Relaxed point defects in Ba2Cu2ThTe5 (C2/m)

Each is one defect in a periodic cell, named by the atoms that it adds and removes. Nearby atoms may have rearranged, and its site needn't be the most stable one. Unless it was free, the lattice is the bulk crystal's, which may come from another functional.

One Te vacancy (Ba10Cu10Te24Th5, charge +2), loosely relaxed in r2SCAN+rVV10:
49
Lattice="-4.479 0 9.345 -7.5054 11.2373 -0.0119 -7.5054 -11.2373 -0.0119" pbc="T T T"
Te -9.662 -4.5 0.539
Te -2.15 -2.243 0.549
Te -9.648 0.005 0.588
Te -9.646 4.492 0.588
Te -2.127 2.247 0.694
Cu -7.645 -8.985 2.286
Cu -8.076 -4.506 2.6
Cu -8.034 -0.001 2.65
Cu -8.032 4.503 2.647
Cu -8.077 8.997 2.603
Ba -11.597 -6.689 2.727
Ba -4.092 -0.052 2.738
Ba -11.458 2.244 2.801
Ba -11.476 -2.266 2.851
Ba -11.477 6.76 2.851
Te -6.727 -6.741 3.036
Te -6.724 -2.268 2.993
Te -14.235 0.002 3.019
Te -6.693 2.249 2.997
Te -6.72 6.764 2.992
Te -9.74 -4.63 4.656
Te -9.743 -0.003 4.659
Te -9.741 4.493 4.66
Te -9.741 9.124 4.658
Te -12.758 -6.741 6.283
Te -12.755 -2.27 6.324
Te -5.249 0.002 6.293
Te -12.791 2.248 6.322
Te -12.766 6.76 6.321
Ba -8.008 -2.267 6.465
Ba -8.023 2.243 6.516
Ba -8.004 6.76 6.465
Ba -7.887 -6.69 6.589
Ba -15.389 -0.054 6.578
Cu -11.402 -4.51 6.716
Cu -11.449 -0.002 6.671
Cu -11.451 4.502 6.67
Cu -11.41 8.993 6.711
Cu -11.835 -8.986 7.025
Te -17.356 2.246 8.621
Te -9.835 0.004 8.73
Te -9.837 4.491 8.728
Te -9.82 -4.504 8.779
Te -17.335 -2.244 8.764
Th -11.981 -6.676 9.331
Th -11.98 -2.231 9.331
Th -11.981 2.248 9.331
Th -11.982 6.724 9.33
Th -11.98 11.17 9.33

One Te vacancy (Ba10Cu10Te24Th5, charge -2), relaxed in r2SCAN+rVV10:
49
Lattice="-4.479 0 9.345 -7.5054 11.2373 -0.0119 -7.5054 -11.2373 -0.0119" pbc="T T T"
Th -7.496 -11.025 -0.007
Th -7.496 -6.952 -0.007
Th -7.5 -2.346 -0.012
Te -9.672 -4.546 0.569
Te -2.171 -2.193 0.577
Te -9.633 -0.028 0.587
Te -9.634 4.521 0.585
Te -2.315 2.248 0.896
Cu -7.427 -8.984 2.054
Cu -8.045 -4.508 2.601
Cu -8.019 -0.007 2.643
Ba -11.555 2.249 2.641
Cu -8.02 4.51 2.638
Cu -8.055 8.993 2.599
Ba -11.579 -6.683 2.742
Ba -11.467 -2.243 2.792
Ba -4.074 -0.058 2.754
Ba -11.466 6.736 2.792
Te -6.719 -2.276 2.997
Te -6.697 2.251 2.996
Te -6.716 6.772 2.994
Te -6.694 -6.703 3.084
Te -14.208 -0.04 3.066
Te -9.746 -4.568 4.66
Te -9.747 0.057 4.659
Te -9.746 4.437 4.659
Te -9.744 9.063 4.66
Te -12.795 -6.71 6.252
Te -12.764 -2.283 6.326
Te -5.281 -0.036 6.265
Te -12.789 2.247 6.322
Te -12.768 6.775 6.325
Ba -8.022 -2.24 6.529
Ba -8.022 6.732 6.527
Ba -7.898 -6.677 6.572
Ba -15.402 -0.065 6.562
Cu -11.434 -4.511 6.715
Cu -11.47 -0.012 6.683
Ba -7.939 2.247 6.669
Cu -11.469 4.508 6.684
Cu -11.426 8.991 6.714
Cu -12.004 -8.987 7.198
Te -17.17 2.246 8.384
Te -9.808 -4.548 8.75
Te -17.314 -2.197 8.742
Te -9.853 -0.025 8.734
Te -9.853 4.522 8.734
Th -11.983 2.248 9.331
Th -11.984 6.84 9.332

One Ba vacancy (Ba9Cu10Te25Th5, charge -2), relaxed in r2SCAN+rVV10:
49
Lattice="-4.479 0 9.345 -7.5054 11.2373 -0.0119 -7.5054 -11.2373 -0.0119" pbc="T T T"
Te -9.647 -0.004 0.541
Te -9.653 -4.473 0.571
Te -2.133 -2.251 0.574
Te -2.14 2.244 0.582
Te -9.654 4.469 0.572
Cu -8.044 -4.5 2.635
Cu -8.039 -0.001 2.576
Cu -8.041 4.497 2.631
Cu -8.059 -9 2.663
Cu -8.061 8.999 2.663
Ba -11.481 -6.768 2.813
Ba -11.511 -2.24 2.821
Ba -3.986 -0.002 2.811
Ba -11.511 2.236 2.822
Ba -11.48 6.755 2.817
Te -14.197 -0.002 2.946
Te -6.695 -6.745 2.984
Te -6.689 -2.256 2.964
Te -6.689 2.251 2.961
Te -6.694 6.741 2.978
Te -9.761 -9.06 4.662
Te -9.727 -4.518 4.681
Te -9.699 -0.003 4.655
Te -9.725 4.509 4.678
Te -9.763 9.053 4.663
Te -12.814 -6.689 6.342
Te -12.802 -2.186 6.349
Te -5.312 -0.005 6.34
Te -12.803 2.175 6.344
Te -12.812 6.679 6.351
Ba -7.99 -6.903 6.498
Ba -7.97 -2.271 6.523
Ba -7.972 2.264 6.519
Ba -7.995 6.892 6.499
Cu -11.468 -8.972 6.657
Cu -11.47 -4.417 6.708
Cu -11.377 -0.006 6.7
Cu -11.465 4.4 6.702
Cu -11.468 8.961 6.662
Te -17.372 -2.269 8.718
Te -17.375 2.253 8.716
Te -9.833 -4.5 8.756
Te -9.811 -0.011 8.778
Te -9.835 4.498 8.757
Th -11.983 -6.746 9.327
Th -11.999 -2.232 9.303
Th -19.447 -0.002 9.303
Th -11.998 2.224 9.301
Th -11.983 6.737 9.326

One Ba vacancy (Ba9Cu10Te25Th5, charge -1, atomic moments summing to 0.7 μB), relaxed in r2SCAN+rVV10:
49
Lattice="-4.479 0 9.345 -7.5054 11.2373 -0.0119 -7.5054 -11.2373 -0.0119" pbc="T T T"
Th -7.5 -6.744 -0.01
Th -7.5 6.736 -0.011
Te -9.653 -0.004 0.533
Te -9.653 -4.486 0.578
Te -2.132 -2.255 0.575
Te -2.135 2.245 0.576
Te -9.651 4.477 0.577
Cu -8.047 -4.507 2.646
Cu -8.047 -0.001 2.572
Cu -8.046 4.505 2.646
Cu -8.074 -9.007 2.682
Ba -4.043 -0.004 2.749
Cu -8.073 9.006 2.683
Ba -11.5 -6.789 2.814
Ba -11.494 -2.25 2.825
Ba -11.493 2.246 2.824
Ba -11.498 6.782 2.816
Te -14.192 -0.001 2.939
Te -6.703 -6.754 2.999
Te -6.708 -2.259 2.972
Te -6.707 2.254 2.971
Te -6.703 6.75 2.999
Te -9.695 -0.004 4.649
Te -9.729 -9.162 4.688
Te -9.725 -4.572 4.682
Te -9.726 4.565 4.681
Te -9.727 9.156 4.69
Te -12.796 -6.703 6.338
Te -12.783 -2.195 6.324
Te -5.311 -0.004 6.332
Te -12.787 2.182 6.324
Te -12.796 6.693 6.339
Ba -7.977 -6.91 6.527
Ba -7.988 -2.285 6.52
Ba -7.988 2.275 6.518
Ba -7.977 6.901 6.527
Cu -11.449 -8.977 6.642
Cu -11.448 8.967 6.643
Cu -11.454 -4.425 6.691
Cu -11.381 -0.007 6.671
Cu -11.455 4.409 6.69
Te -17.382 -2.26 8.73
Te -17.385 2.252 8.731
Te -9.837 -4.509 8.759
Te -9.825 -0.007 8.756
Te -9.839 4.498 8.759
Th -12.004 -2.233 9.295
Th -19.456 -0.004 9.294
Th -12.004 2.224 9.294

One Cu vacancy (Ba10Cu9Te25Th5, charge -1), relaxed in r2SCAN+rVV10:
49
Lattice="-4.479 0 9.345 -7.5054 11.2373 -0.0119 -7.5054 -11.2373 -0.0119" pbc="T T T"
Te -9.623 0 0.543
Te -9.637 -4.516 0.574
Te -2.148 -2.246 0.584
Te -2.146 2.245 0.583
Te -9.642 4.519 0.579
Cu -8.044 -8.995 2.635
Cu -8.038 -4.514 2.643
Cu -8.038 4.517 2.643
Cu -8.044 8.998 2.634
Cu -8.113 0.001 2.698
Ba -11.51 -6.76 2.807
Ba -11.483 -2.234 2.832
Ba -4.03 0.002 2.786
Ba -11.482 2.237 2.832
Ba -11.508 6.756 2.808
Te -6.687 -6.754 2.973
Te -6.704 -2.257 2.963
Te -14.191 0.001 2.96
Te -6.707 2.259 2.975
Te -6.687 6.756 2.973
Te -9.746 -9.007 4.662
Te -9.747 -4.518 4.668
Te -9.768 -0.002 4.677
Te -9.75 4.517 4.666
Te -9.745 9.007 4.661
Te -12.81 -6.798 6.342
Te -12.761 -2.311 6.346
Te -5.307 -0.004 6.339
Te -12.769 2.314 6.331
Te -12.808 6.794 6.339
Ba -7.961 -6.754 6.51
Ba -8.045 -2.221 6.524
Ba -15.397 -0.002 6.468
Ba -8.045 2.223 6.521
Ba -7.965 6.746 6.511
Cu -11.447 -9.024 6.697
Cu -11.486 -4.563 6.702
Cu -11.483 4.556 6.7
Cu -11.445 9.016 6.698
Te -17.329 -2.242 8.733
Te -17.331 2.243 8.733
Te -9.844 -4.518 8.752
Te -9.864 -0.01 8.764
Te -9.841 4.523 8.752
Th -11.981 -6.76 9.326
Th -11.976 -2.247 9.305
Th -4.471 0 9.332
Th -11.977 2.247 9.304
Th -11.982 6.758 9.327

One Th vacancy (Ba10Cu10Te25Th4, charge -4), loosely relaxed in r2SCAN+rVV10:
49
Lattice="-4.479 0 9.345 -7.5054 11.2373 -0.0119 -7.5054 -11.2373 -0.0119" pbc="T T T"
Te -9.626 -4.466 0.584
Te -2.163 -2.343 0.622
Te -9.648 -0.001 0.587
Te -2.169 2.341 0.629
Te -9.629 4.49 0.587
Cu -7.993 -8.98 2.639
Cu -8.007 -4.461 2.631
Cu -8.032 0.005 2.643
Cu -8.008 4.474 2.632
Cu -7.993 8.991 2.634
Ba -11.453 -6.716 2.775
Ba -11.636 -2.183 2.755
Ba -3.834 0.009 2.788
Ba -11.635 2.192 2.757
Ba -11.453 6.715 2.768
Te -6.683 -6.708 3.003
Te -6.64 -2.227 2.969
Te -14.233 0.005 3.046
Te -6.641 2.237 2.971
Te -6.681 6.717 2.997
Te -9.745 -8.923 4.661
Te -9.743 -4.399 4.658
Te -9.743 0.002 4.659
Te -9.744 4.406 4.658
Te -9.743 8.929 4.659
Te -12.806 -6.711 6.316
Te -12.846 -2.228 6.346
Te -5.255 0 6.272
Te -12.846 2.233 6.344
Te -12.807 6.714 6.318
Ba -8.035 -6.715 6.543
Ba -15.655 0.009 6.53
Ba -8.033 6.713 6.547
Ba -7.852 -2.184 6.564
Ba -7.851 2.191 6.561
Cu -11.496 -8.986 6.684
Cu -11.482 -4.466 6.682
Cu -11.455 0.001 6.675
Cu -11.481 4.469 6.683
Cu -11.496 8.984 6.683
Te -9.863 -4.467 8.73
Te -17.324 -2.342 8.695
Te -9.842 -0.006 8.733
Te -17.321 2.336 8.691
Te -9.858 4.489 8.727
Th -11.984 -6.87 9.332
Th -11.985 -2.266 9.331
Th -11.982 2.274 9.331
Th -11.983 6.876 9.331

One Th vacancy (Ba10Cu10Te25Th4, charge -3, atomic moments summing to 0.7 μB), relaxed in r2SCAN+rVV10:
49
Lattice="-4.479 0 9.345 -7.5054 11.2373 -0.0119 -7.5054 -11.2373 -0.0119" pbc="T T T"
Te -9.618 -4.459 0.584
Te -2.159 -2.344 0.614
Te -9.648 0.001 0.58
Te -2.162 2.352 0.617
Te -9.62 4.468 0.584
Cu -8 -9.007 2.628
Cu -8.005 -4.463 2.636
Cu -8.034 0.005 2.64
Cu -8.006 4.473 2.635
Cu -8.001 9.019 2.627
Ba -3.852 0.003 2.721
Ba -11.481 -6.708 2.783
Ba -11.609 -2.185 2.76
Ba -11.609 2.195 2.761
Ba -11.48 6.714 2.78
Te -6.695 -6.722 3.004
Te -6.641 -2.222 2.966
Te -14.254 0.005 2.955
Te -6.64 2.231 2.966
Te -6.696 6.732 3.003
Te -9.744 -8.949 4.658
Te -9.743 -4.407 4.66
Te -9.744 0.002 4.659
Te -9.744 4.414 4.657
Te -9.744 8.952 4.659
Te -12.792 -6.726 6.312
Te -12.847 2.228 6.35
Te -12.792 6.729 6.313
Te -12.848 -2.223 6.352
Te -5.234 0.001 6.367
Ba -8.008 -6.711 6.537
Ba -8.008 6.713 6.534
Ba -7.878 -2.188 6.559
Ba -15.636 0.004 6.597
Ba -7.878 2.193 6.556
Cu -11.487 -9.012 6.69
Cu -11.484 -4.467 6.681
Cu -11.454 0.002 6.679
Cu -11.481 4.469 6.682
Cu -11.487 9.013 6.691
Te -9.871 -4.457 8.733
Te -17.326 -2.345 8.702
Te -9.839 -0.002 8.737
Te -17.33 2.35 8.703
Te -9.867 4.469 8.733
Th -11.984 -6.838 9.331
Th -11.985 -2.251 9.331
Th -11.982 2.257 9.331
Th -11.983 6.845 9.33

One interstitial Te atom (Ba10Cu10Te26Th5, charge -2), loosely relaxed in r2SCAN+rVV10:
51
Lattice="-4.479 0 9.345 -7.5054 11.2373 -0.0119 -7.5054 -11.2373 -0.0119" pbc="T T T"
Te -2.347 1.611 0.243
Th -7.266 -6.733 0.253
Te -9.752 -4.019 0.415
Te -2.122 -2.313 0.506
Te -9.624 0.053 0.518
Te -9.615 4.499 0.498
Te -9.613 -6.909 1.854
Cu -8.104 -4.75 2.647
Cu -8.044 -0.133 2.582
Cu -8.086 4.511 2.592
Cu -8.08 9.167 2.569
Cu -8.049 -8.853 2.662
Ba -11.541 -2.217 2.767
Ba -4.024 -0.014 2.785
Ba -11.357 2.238 2.753
Ba -11.303 6.811 2.751
Te -14.203 0.121 2.927
Te -6.684 -2.332 2.959
Te -6.822 2.165 2.96
Te -6.852 6.872 2.969
Te -6.247 -6.661 3.218
Ba -12.138 -6.693 3.673
Te -9.736 -0.062 4.631
Te -9.77 -9.037 4.734
Te -9.773 -4.416 4.711
Te -9.689 4.513 4.682
Te -9.693 9.07 4.66
Te -12.781 -2.268 6.249
Te -5.242 0.021 6.211
Te -12.727 2.266 6.288
Te -12.715 6.763 6.298
Ba -7.942 -6.723 6.45
Ba -7.898 -2.231 6.498
Ba -15.404 0.021 6.51
Ba -8.022 2.189 6.467
Ba -8.016 6.793 6.55
Cu -11.475 -0.031 6.641
Cu -11.465 -4.522 6.739
Cu -11.365 4.516 6.749
Cu -11.437 9.042 6.656
Cu -11.459 -8.968 6.753
Te -12.957 -6.746 6.794
Te -9.729 -4.46 8.708
Te -17.307 -2.261 8.68
Te -9.848 0.006 8.67
Te -17.237 2.23 8.714
Te -9.778 4.492 8.817
Th -11.934 11.235 9.234
Th -11.928 -2.257 9.276
Th -11.935 2.238 9.273
Th -11.926 6.755 9.278

One interstitial Ba atom (Ba11Cu10Te25Th5, charge +2), loosely relaxed in r2SCAN+rVV10:
51
Lattice="-4.479 0 9.345 -7.5054 11.2373 -0.0119 -7.5054 -11.2373 -0.0119" pbc="T T T"
Th -7.445 2.235 0.099
Th -7.484 6.731 0.054
Te -9.718 -4.475 0.536
Te -2.214 -2.309 0.589
Te -9.711 0.063 0.617
Te -2.218 2.241 0.588
Te -9.53 4.49 0.802
Te -5.89 -6.393 1.862
Cu -7.846 -4.517 2.345
Cu -8.484 -9.636 2.679
Ba -11.546 -6.752 2.742
Cu -8.057 -0.014 2.658
Cu -8.102 8.969 2.652
Ba -11.386 2.145 2.78
Ba -11.468 -2.339 2.856
Te -6.69 -2.248 2.899
Ba -4.079 -0.003 2.855
Cu -7.976 4.47 2.856
Te -14.169 -0.073 2.96
Ba -11.19 6.964 2.981
Te -6.702 2.21 3.09
Te -6.724 6.753 3.053
Ba -7.045 -7.003 4.581
Te -9.466 -4.7 4.566
Te -9.768 -0.058 4.677
Te -9.827 4.444 4.734
Te -9.725 -8.905 4.772
Te -9.667 9.187 4.779
Te -12.821 -6.763 6.042
Te -12.857 -2.233 6.229
Te -5.337 -0.072 6.321
Cu -11.467 -4.494 6.392
Ba -7.977 -2.265 6.447
Te -12.872 6.648 6.404
Te -12.792 2.21 6.471
Ba -8.037 2.196 6.515
Ba -8.04 6.755 6.498
Ba -15.467 0.046 6.638
Cu -11.576 -9.051 6.655
Cu -11.458 -0.065 6.693
Cu -11.479 8.912 6.675
Cu -11.478 4.462 6.786
Ba -8.361 -6.696 7.482
Te -10.044 -4.187 8.519
Te -17.383 -2.276 8.745
Te -9.836 0.012 8.738
Te -17.573 2.082 8.768
Te -9.828 4.496 8.78
Th -12.266 -6.708 8.982
Th -12.102 -2.128 9.26
Th -4.596 -0.107 9.334

One interstitial Ba atom (Ba11Cu10Te25Th5, charge +1, atomic moments summing to 0.4 μB), relaxed in r2SCAN+rVV10:
51
Lattice="-4.479 0 9.345 -7.5054 11.2373 -0.0119 -7.5054 -11.2373 -0.0119" pbc="T T T"
Th -7.474 6.739 0.049
Th -7.441 2.223 0.094
Te -9.727 -4.467 0.546
Te -2.208 -2.312 0.594
Te -9.711 0.064 0.618
Te -2.234 2.238 0.594
Te -9.524 4.489 0.796
Te -5.911 -6.402 1.92
Cu -7.857 -4.525 2.359
Cu -8.488 -9.646 2.675
Ba -11.526 -6.751 2.713
Cu -8.05 -0.02 2.651
Cu -8.092 8.978 2.653
Ba -11.45 -2.33 2.83
Ba -4.069 -0.007 2.825
Ba -11.378 2.156 2.771
Cu -7.962 4.476 2.844
Te -6.687 -2.254 2.905
Te -14.156 -0.065 2.963
Ba -11.181 6.953 2.96
Te -6.694 2.207 3.088
Te -6.713 6.76 3.053
Ba -7.078 -7.002 4.619
Te -9.49 -4.69 4.572
Te -9.76 -0.051 4.677
Te -9.808 4.449 4.736
Te -9.746 -8.92 4.758
Te -9.672 9.177 4.776
Te -12.83 -6.758 6.028
Te -12.859 -2.22 6.221
Te -5.342 -0.079 6.31
Cu -11.485 -4.486 6.407
Te -12.871 6.654 6.401
Ba -7.986 -2.268 6.465
Te -12.787 2.21 6.463
Ba -8.026 2.199 6.533
Ba -8.03 6.759 6.519
Ba -15.481 0.045 6.647
Cu -11.597 -9.049 6.654
Cu -11.46 -0.06 6.692
Cu -11.483 8.916 6.685
Cu -11.478 4.467 6.784
Ba -8.42 -6.699 7.508
Te -10.037 -4.185 8.527
Te -17.373 -2.274 8.739
Te -9.836 0.001 8.735
Te -17.55 2.064 8.746
Te -9.819 4.492 8.768
Th -12.224 -6.707 8.975
Th -12.111 -2.157 9.261
Th -4.602 -0.079 9.333

One interstitial Cu atom (Ba10Cu11Te25Th5, charge +1), loosely relaxed in r2SCAN+rVV10:
51
Lattice="-4.479 0 9.345 -7.5054 11.2373 -0.0119 -7.5054 -11.2373 -0.0119" pbc="T T T"
Th -7.466 -6.734 0.002
Th -14.973 -0.007 -0.01
Te -9.613 -4.473 0.495
Te -2.112 -2.271 0.507
Te -2.118 2.253 0.53
Te -9.612 0.004 0.552
Te -9.614 4.493 0.551
Cu -8.069 -8.981 2.589
Ba -11.437 -6.663 2.625
Cu -8.036 -4.5 2.586
Ba -3.93 -0.078 2.639
Cu -8.011 -0.021 2.616
Cu -8.013 4.525 2.612
Cu -8.04 8.991 2.584
Ba -11.494 -2.222 2.77
Ba -11.499 2.246 2.816
Ba -11.493 6.727 2.773
Te -6.671 -2.257 2.934
Te -6.659 2.25 2.939
Te -6.669 6.753 2.937
Te -6.715 -6.751 2.997
Te -14.232 0.015 2.982
Te -9.812 -8.987 4.623
Te -9.74 -4.505 4.616
Te -9.72 0.003 4.63
Te -9.72 4.494 4.628
Te -9.74 9.002 4.614
Cu -4.943 2.253 4.793
Te -12.805 -6.765 6.332
Te -12.773 -2.256 6.314
Te -5.29 0.025 6.342
Te -12.784 2.251 6.317
Te -12.777 6.753 6.31
Ba -7.973 -6.735 6.496
Ba -7.977 -2.257 6.465
Ba -15.478 -0.011 6.483
Ba -8.058 2.247 6.543
Ba -7.977 6.758 6.464
Cu -11.417 -4.512 6.645
Cu -11.44 -0.005 6.644
Cu -11.439 4.51 6.645
Cu -11.41 8.998 6.643
Cu -11.395 -8.987 6.905
Te -9.823 -4.495 8.719
Te -17.32 -2.25 8.702
Te -9.836 -0.006 8.705
Te -9.835 4.505 8.703
Te -17.258 2.25 8.783
Th -11.962 -2.244 9.293
Th -11.973 2.249 9.276
Th -11.961 6.741 9.293

One interstitial Th atom (Ba10Cu10Te25Th6, charge +4), relaxed in r2SCAN+rVV10:
51
Lattice="-4.479 0 9.345 -7.5054 11.2373 -0.0119 -7.5054 -11.2373 -0.0119" pbc="T T T"
Th -7.409 -6.754 0.092
Th -14.913 -0.007 0.079
Te -9.665 -4.581 0.552
Te -2.161 -2.179 0.565
Te -9.637 -0.024 0.566
Te -9.635 4.506 0.572
Te -9.436 -9 0.918
Te -6.184 2.243 2.072
Cu -7.844 0.066 2.495
Cu -7.84 4.424 2.501
Cu -8.032 -4.514 2.606
Cu -8.037 8.993 2.609
Ba -11.441 2.24 2.683
Ba -11.33 -6.581 2.8
Ba -11.429 -2.224 2.835
Ba -3.823 -0.179 2.812
Ba -11.436 6.704 2.834
Te -6.658 -2.271 2.91
Te -6.652 6.755 2.912
Cu -7.858 -8.999 2.951
Te -14.122 -0.049 3.045
Te -6.618 -6.711 3.058
Te -9.852 -8.998 4.682
Te -9.676 -4.431 4.677
Te -9.308 0.248 4.7
Te -9.309 4.23 4.704
Te -9.678 8.904 4.68
Th -6.963 2.238 4.824
Te -12.702 2.237 5.93
Te -12.724 -2.245 6.231
Te -12.734 6.727 6.233
Te -12.839 -6.804 6.376
Ba -15.506 -0.019 6.436
Te -5.337 0.048 6.39
Ba -8.003 -6.741 6.451
Ba -7.919 -2.299 6.546
Cu -11.394 0.017 6.515
Cu -11.407 4.465 6.506
Ba -7.914 6.777 6.547
Cu -11.4 -4.474 6.647
Cu -11.4 8.949 6.65
Cu -11.478 -8.998 6.752
Ba -8.255 2.239 7.682
Te -9.813 -4.549 8.713
Te -17.317 -2.211 8.701
Te -10.029 -0.175 8.714
Te -17.305 2.238 8.72
Te -10.033 4.655 8.702
Th -12.276 2.241 8.877
Th -12.047 -2.39 9.282
Th -12.047 6.869 9.284

Te in place of one Ba atom (Ba9Cu10Te26Th5, charge +1, atomic moments summing to 0.7 μB), relaxed in r2SCAN+rVV10:
50
Lattice="-4.479 0 9.345 -7.5054 11.2373 -0.0119 -7.5054 -11.2373 -0.0119" pbc="T T T"
Th -7.52 -6.737 -0.006
Th -7.519 6.731 -0.005
Te -9.709 -0.003 0.549
Te -9.677 -4.504 0.605
Te -2.185 -2.251 0.609
Te -2.185 2.245 0.608
Te -9.677 4.497 0.603
Cu -8.031 -9.006 2.589
Cu -8.084 -0.002 2.576
Cu -8.053 4.489 2.649
Cu -8.028 9.003 2.587
Cu -8.054 -4.493 2.652
Ba -11.574 -6.747 2.796
Ba -11.491 -2.274 2.833
Ba -4.067 -0.002 2.762
Ba -11.489 2.266 2.83
Ba -11.57 6.738 2.8
Te -14.174 -0.002 2.912
Te -6.727 -6.744 3.004
Te -6.724 -2.241 2.99
Te -6.725 2.236 2.99
Te -6.728 6.738 3.006
Te -9.734 -0.004 4.648
Te -9.749 -4.594 4.689
Te -9.746 4.58 4.689
Te -9.541 -9.168 4.783
Te -9.542 9.165 4.781
Te -15.557 -0.004 5.998
Te -12.771 -6.759 6.31
Te -12.853 -2.169 6.31
Te -5.282 -0.005 6.299
Te -12.85 2.165 6.31
Te -12.773 6.754 6.311
Ba -8.015 -2.267 6.505
Ba -8.013 2.256 6.507
Ba -7.932 -6.758 6.634
Ba -7.934 6.75 6.633
Cu -11.425 -8.997 6.657
Cu -11.491 -4.447 6.666
Cu -11.423 -0.004 6.666
Cu -11.492 4.442 6.665
Cu -11.422 8.986 6.658
Te -9.888 -4.471 8.745
Te -9.851 -0.005 8.737
Te -9.889 4.463 8.743
Te -17.409 -2.254 8.761
Te -17.41 2.247 8.759
Th -12.041 -2.219 9.323
Th -4.502 -0.004 9.281
Th -12.041 2.212 9.323

Te in place of one Cu atom (Ba10Cu9Te26Th5, charge +3), loosely relaxed in r2SCAN+rVV10:
50
Lattice="-4.479 0 9.345 -7.5054 11.2373 -0.0119 -7.5054 -11.2373 -0.0119" pbc="T T T"
Th -7.517 -6.804 0.016
Th -7.53 -2.387 0.032
Th -15.016 -0.002 0.007
Th -7.53 2.381 0.031
Th -7.514 6.801 0.015
Te -9.579 -0.006 0.461
Te -9.665 -4.528 0.565
Te -2.169 -2.224 0.639
Te -2.169 2.22 0.643
Te -9.668 4.53 0.566
Cu -7.796 0.001 2.341
Cu -8.054 -4.494 2.62
Cu -8.055 4.496 2.618
Cu -8.029 -8.995 2.667
Ba -11.551 -2.284 2.665
Ba -11.551 2.282 2.66
Cu -8.033 8.995 2.667
Ba -11.505 -6.723 2.871
Ba -3.956 0.001 2.895
Ba -11.505 6.719 2.866
Te -6.725 -6.733 3.004
Te -6.709 -2.234 3.005
Te -14.185 -0.002 3.043
Te -6.707 2.236 3.001
Te -6.726 6.733 3.004
Te -9.536 -0.003 4.481
Te -9.747 -4.376 4.638
Te -9.747 4.371 4.635
Te -9.736 -8.983 4.685
Te -9.74 8.978 4.683
Te -12.844 -2.652 6.316
Te -11.671 0.002 6.344
Te -12.837 2.647 6.305
Te -12.782 6.773 6.349
Te -12.788 -6.777 6.35
Te -5.294 -0.002 6.366
Ba -8.137 -6.643 6.521
Ba -15.526 -0.003 6.492
Ba -8.142 6.639 6.521
Ba -7.904 -2.289 6.608
Ba -7.909 2.283 6.608
Cu -11.456 -9.022 6.687
Cu -11.304 -4.702 6.718
Cu -11.3 4.7 6.717
Cu -11.455 9.02 6.689
Te -17.346 -2.226 8.732
Te -17.35 2.225 8.731
Te -9.83 -4.51 8.83
Te -9.826 -0.01 8.751
Te -9.827 4.506 8.829

Te in place of one Cu atom (Ba10Cu9Te26Th5, charge +1), relaxed in r2SCAN+rVV10:
50
Lattice="-4.479 0 9.345 -7.5054 11.2373 -0.0119 -7.5054 -11.2373 -0.0119" pbc="T T T"
Th -7.539 -6.8 0.019
Th -7.474 -2.323 0.027
Th -7.483 6.729 -0.001
Te -9.618 -0.007 0.47
Te -9.578 4.431 0.506
Te -9.656 -4.526 0.586
Te -2.115 -2.301 0.646
Te -2.14 2.2 0.643
Cu -7.901 0.007 2.422
Ba -11.5 2.271 2.637
Cu -8.012 4.521 2.575
Cu -8.013 -8.983 2.667
Cu -8.074 -4.506 2.654
Ba -11.541 -2.271 2.704
Cu -8.002 8.972 2.67
Ba -11.5 -6.761 2.844
Ba -3.988 -0.042 2.916
Te -6.709 2.235 2.888
Ba -11.494 6.702 2.865
Te -6.715 -6.727 2.995
Te -14.187 -0.006 2.959
Te -6.671 6.722 2.996
Te -6.817 -2.232 3.097
Te -9.669 0.014 4.62
Te -9.689 4.385 4.62
Te -9.733 -9.002 4.676
Te -9.805 -4.408 4.657
Te -9.723 8.916 4.684
Te -12.031 0.4 6.242
Te -12.871 3.028 6.25
Te -12.771 -6.833 6.336
Te -5.317 -0.031 6.342
Te -12.812 6.819 6.339
Te -12.779 -2.594 6.395
Ba -15.531 -0.047 6.432
Ba -8.003 6.649 6.518
Ba -8.286 -6.632 6.557
Ba -7.918 2.223 6.623
Cu -11.467 -9.07 6.685
Ba -8.006 -2.281 6.665
Cu -11.155 4.892 6.701
Cu -11.455 9.028 6.694
Cu -11.356 -4.716 6.783
Te -17.331 -2.258 8.715
Te -17.362 2.203 8.723
Te -9.752 4.479 8.8
Te -9.822 -4.546 8.875
Te -9.688 -0.131 8.998
Th -11.874 2.171 9.142
Th -12 11.196 9.332

Te in place of one Th atom (Ba10Cu10Te26Th4, charge -2), loosely relaxed in r2SCAN+rVV10:
50
Lattice="-4.479 0 9.345 -7.5054 11.2373 -0.0119 -7.5054 -11.2373 -0.0119" pbc="T T T"
Th -7.506 -2.237 -0.012
Th -7.503 2.323 -0.012
Te -9.592 -4.494 0.577
Te -9.623 0.057 0.574
Te -2.159 2.303 0.608
Te -9.615 4.551 0.597
Te -2.56 -2.439 0.692
Cu -8.098 9.051 2.522
Cu -8.029 -9.011 2.624
Cu -8.004 -4.464 2.644
Cu -8.032 0.044 2.642
Ba -11.584 2.227 2.701
Cu -8.014 4.527 2.655
Ba -11.453 -6.717 2.753
Ba -11.499 -2.178 2.806
Ba -3.938 0.047 2.787
Ba -11.591 6.674 2.933
Te -6.733 -6.755 3.013
Te -6.682 -2.201 2.988
Te -14.232 0.011 3.013
Te -6.662 2.277 2.98
Te -6.686 6.798 2.964
Te -9.743 -8.955 4.658
Te -9.742 -4.444 4.661
Te -9.744 0.079 4.659
Te -9.745 4.394 4.659
Te -9.74 8.983 4.656
Te -12.757 -6.754 6.304
Te -12.807 -2.201 6.334
Te -5.253 0.007 6.303
Te -12.826 2.276 6.341
Ba -7.898 6.674 6.385
Te -12.804 6.793 6.351
Ba -7.99 -2.183 6.519
Ba -15.548 0.048 6.529
Ba -8.036 -6.72 6.57
Ba -7.907 2.23 6.619
Cu -11.462 -9.012 6.689
Cu -11.486 -4.465 6.674
Cu -11.456 0.041 6.676
Cu -11.473 4.523 6.666
Cu -11.383 9.042 6.782
Te -16.927 -2.439 8.632
Te -9.899 -4.493 8.743
Te -9.865 0.054 8.744
Te -17.335 2.301 8.712
Te -9.871 4.55 8.723
Th -11.985 -6.873 9.331
Th -11.986 6.927 9.331
Te -11.979 10.071 9.321
